Relaxed surfaces of Ba2TiNbO6 (Fm-3m)

Miller indices refer to the conventional cell with roughly a = 8.1 Å. A slab's termination, or an adsorbate's site, needn't be the most stable one. Unless it was free, the lattice is the bulk crystal's, which may come from another functional.

A (211) slab with Ba2O4 beyond the crystal's formula (Ba14Nb6O40Ti6), relaxed in r2SCAN:
66
Lattice="5.7258 0 0 0 14.0252 0 0 0 27.3791" pbc="T T F"
Ba 2.862 3.412 7.94
O 0.002 3.788 8.006
O 0.003 8.456 8.448
O 1.387 1.392 8.769
O 4.339 1.393 8.768
Nb 0 2.482 9.362
Ba 0.001 13.13 9.4
Ba 0.001 6.011 9.453
O 2.864 5.809 9.558
O 2.863 12.844 9.624
Ti 0 9.451 9.85
O 1.446 10.506 10.311
O 4.281 10.508 10.312
O 1.465 3.598 10.438
O 4.264 3.599 10.438
Ba 2.863 1.211 11.066
Ti 2.863 4.809 11.051
Nb 2.863 11.769 11.084
O 0 1.14 11.246
O 0 8.201 11.206
Ba 2.863 8.197 11.291
O 1.435 5.909 12.006
O 4.291 5.909 12.006
O 1.42 12.833 12.003
O 4.305 12.833 12.003
Ti 0 0.007 12.81
Ba 0 3.518 12.781
O 2.863 3.529 12.923
O 2.863 10.471 12.881
Nb 0 6.98 12.968
Ba 0 10.574 12.972
O 1.442 1.165 13.689
O 4.285 1.166 13.69
O 1.421 8.185 13.69
O 4.304 8.184 13.689
Nb 2.863 2.37 14.412
Ba 2.863 12.802 14.407
O 0 5.821 14.456
O 0 12.905 14.498
Ba 2.863 5.832 14.598
Ti 2.863 9.343 14.569
O 1.427 3.441 15.373
O 4.298 3.441 15.373
O 1.442 10.543 15.377
O 4.284 10.542 15.376
Ba 0 1.153 16.088
O 2.863 8.21 16.133
O 2.863 1.149 16.173
Ti 0 4.541 16.328
Ba 0 8.139 16.314
Nb 0 11.607 16.295
O 1.398 5.752 16.941
O 4.325 5.751 16.941
O 1.417 12.869 17.068
O 4.307 12.868 17.067
Ti 2.863 13.924 17.529
O 5.725 3.541 17.821
O 0 10.531 17.755
Ba 2.862 3.339 17.926
Nb 2.863 6.868 18.017
Ba 2.862 10.246 17.979
O 1.476 7.958 18.61
O 4.25 7.957 18.611
O 2.86 0.894 18.931
O 2.861 5.563 19.374
Ba 0.001 5.938 19.44

A (211) slab with Ba4O6 beyond the crystal's formula (Ba16Nb6O42Ti6), relaxed in r2SCAN:
70
Lattice="5.7258 0 0 0 14.0252 0 0 0 27.3791" pbc="T T F"
Ba 2.808 3.41 8.001
O 5.71 3.761 8.015
Ba 2.903 10.502 8.029
O 0.245 10.645 8.122
O 1.359 1.357 8.8
O 4.305 1.353 8.775
O 4.499 8.405 8.806
Nb 5.683 2.452 9.375
Ba 5.713 13.078 9.405
Ba 5.578 5.971 9.538
O 2.868 12.584 9.514
O 2.767 5.719 9.565
Ti 5.626 9.584 9.592
O 4.232 3.566 10.428
O 1.661 10.276 10.365
O 1.417 3.543 10.477
O 4.442 10.614 10.493
Ba 2.828 1.207 11.088
Ti 2.805 4.757 11.094
Ba 2.926 8.137 11.233
O 0.125 8.163 11.182
Nb 2.826 11.74 11.223
O 5.674 1.152 11.275
O 1.352 12.815 11.931
O 1.464 5.858 12.047
O 4.313 5.87 11.986
O 4.209 12.906 12.028
Ti 5.68 0.063 12.811
Ba 5.693 3.535 12.826
O 2.857 3.468 12.937
Nb 0.035 7.03 12.888
Ba 0.022 10.512 12.901
O 2.875 10.54 12.9
O 4.307 8.206 13.637
O 1.41 1.139 13.672
O 4.281 1.144 13.742
O 1.453 8.212 13.707
O 0.006 5.882 14.442
Nb 2.828 2.32 14.491
O 5.714 12.835 14.479
Ba 2.841 12.863 14.478
Ba 2.895 5.815 14.553
Ti 2.909 9.287 14.568
O 1.399 3.492 15.333
O 4.276 3.48 15.394
O 4.38 10.469 15.352
O 1.511 10.561 15.448
Ba 5.663 1.213 16.146
O 2.914 8.198 16.104
O 2.737 1.188 16.197
Nb 0.037 11.635 16.156
Ti 0.058 4.593 16.285
Ba 0.035 8.143 16.291
O 1.446 5.808 16.902
O 4.147 12.761 16.886
O 4.356 5.784 16.952
O 1.202 13.099 17.014
Ba 3.011 3.379 17.841
O 0.096 3.631 17.814
Ti 2.963 13.792 17.787
O 5.721 10.792 17.865
Nb 2.906 6.899 18.004
Ba 2.876 10.297 17.975
O 4.09 0.945 18.574
O 1.504 7.993 18.579
O 4.284 7.997 18.605
O 2.618 12.73 19.258
O 2.878 5.589 19.364
Ba 0.054 5.94 19.378
Ba 5.685 12.873 19.35

A (211) slab with Ba4O6 beyond the crystal's formula (Ba16Nb6O42Ti6), relaxed in r2SCAN:
70
Lattice="5.7258 0 0 0 14.0252 0 0 0 27.3791" pbc="T T F"
Ba 2.863 3.374 7.951
O 0 3.769 8.02
Ba 2.863 10.261 8.05
O 1.388 1.376 8.802
O 4.338 1.376 8.802
O 1.328 8.493 8.761
O 4.397 8.493 8.761
Nb 0 2.465 9.384
Ba 0 6.034 9.384
O 2.863 5.656 9.504
Ba 0 13.105 9.543
O 2.863 12.759 9.575
Ti 0 9.267 9.712
O 1.393 10.641 10.331
O 4.333 10.641 10.331
O 1.455 3.552 10.482
O 4.27 3.552 10.482
Ti 2.863 4.756 11.037
Ba 2.863 1.2 11.096
Ba 2.863 8.153 11.115
O 0 8.234 11.241
Nb 2.863 11.769 11.156
O 0 1.138 11.295
O 1.428 5.907 11.969
O 4.298 5.907 11.969
O 1.433 12.883 12.05
O 4.293 12.883 12.05
Ba 0 3.52 12.811
O 2.863 10.473 12.836
Ti 0 0.062 12.873
Nb 0 6.971 12.918
Ba 0 10.56 12.882
O 2.863 3.528 12.957
O 1.434 1.183 13.711
O 4.292 1.183 13.711
O 1.429 8.167 13.668
O 4.297 8.167 13.668
O 0 5.822 14.423
Nb 2.863 2.379 14.461
Ti 2.863 9.288 14.506
Ba 2.863 12.815 14.497
O 0 12.902 14.543
Ba 2.863 5.83 14.568
O 1.43 10.493 15.329
O 4.296 10.493 15.329
O 1.435 3.443 15.411
O 4.291 3.443 15.411
O 2.863 1.117 16.138
O 2.863 8.212 16.084
Nb 0 11.606 16.223
Ba 0 1.198 16.264
Ti 0 4.594 16.342
Ba 0 8.15 16.283
O 1.408 5.798 16.898
O 4.318 5.798 16.898
O 1.47 12.735 17.048
O 4.255 12.735 17.048
Ti 2.863 0.083 17.668
Ba 2.863 10.271 17.837
O 0 10.616 17.804
O 0 3.694 17.875
Ba 2.863 3.316 17.995
Nb 2.863 6.885 17.995
O 1.534 0.858 18.618
O 4.191 0.858 18.618
O 1.475 7.974 18.577
O 4.251 7.974 18.577
Ba 0 13.114 19.329
O 2.863 5.581 19.359
Ba 0 5.976 19.428

A (211) slab with Ba2Nb2O8 beyond the crystal's formula (Ba12Nb7O38Ti5), relaxed in r2SCAN:
62
Lattice="5.7258 0 0 0 14.0252 0 0 0 27.3747" pbc="T T F"
O 2.861 1.553 7.486
Ba 2.862 12.856 8.629
Nb 2.864 2.582 8.944
O 0 13.105 8.855
O 1.333 3.549 9.469
O 4.396 3.55 9.465
O 1.403 10.715 9.602
O 4.323 10.714 9.602
Nb 0 11.759 10.166
O 2.864 1.237 10.274
Ba 0 8.398 10.274
Ba 0.001 1.163 10.439
O 2.863 8.123 10.418
Ti 0 4.651 10.565
O 1.374 5.823 11.168
O 4.352 5.823 11.168
O 1.465 12.978 11.258
O 4.261 12.978 11.259
Nb 2.863 7.076 11.892
Ba 2.863 10.519 11.928
O 0 3.529 12.022
Ba 2.863 3.574 12.127
O 0 10.5 12.082
Ti 2.863 13.945 12.094
O 1.45 1.214 12.842
O 4.277 1.214 12.843
O 1.427 8.167 12.821
O 4.297 8.169 12.822
Ba 0 12.755 13.642
Nb 0 2.338 13.687
O 2.863 5.774 13.683
Ba 0 5.945 13.733
Ti 0 9.35 13.687
O 2.863 12.926 13.691
O 1.449 3.461 14.532
O 4.276 3.461 14.533
O 1.429 10.532 14.553
O 4.299 10.533 14.554
Ba 2.863 1.101 15.248
Ti 2.863 4.755 15.281
O 0 8.2 15.292
O 0 1.146 15.353
Ba 2.863 8.182 15.446
Nb 2.863 11.624 15.483
O 1.465 5.722 16.116
O 4.26 5.722 16.116
O 1.374 12.877 16.207
O 4.352 12.878 16.207
Ti 0 0.024 16.81
Ba 5.725 3.512 16.936
O 2.863 10.577 16.957
O 2.862 3.438 17.1
Ba 0 10.303 17.101
Nb 0 6.941 17.208
O 1.403 7.986 17.773
O 4.323 7.985 17.773
O 1.33 1.125 17.91
O 4.392 1.126 17.905
Nb 2.862 2.093 18.431
O 0 5.596 18.52
Ba 2.864 5.844 18.746
O 2.865 3.122 19.889
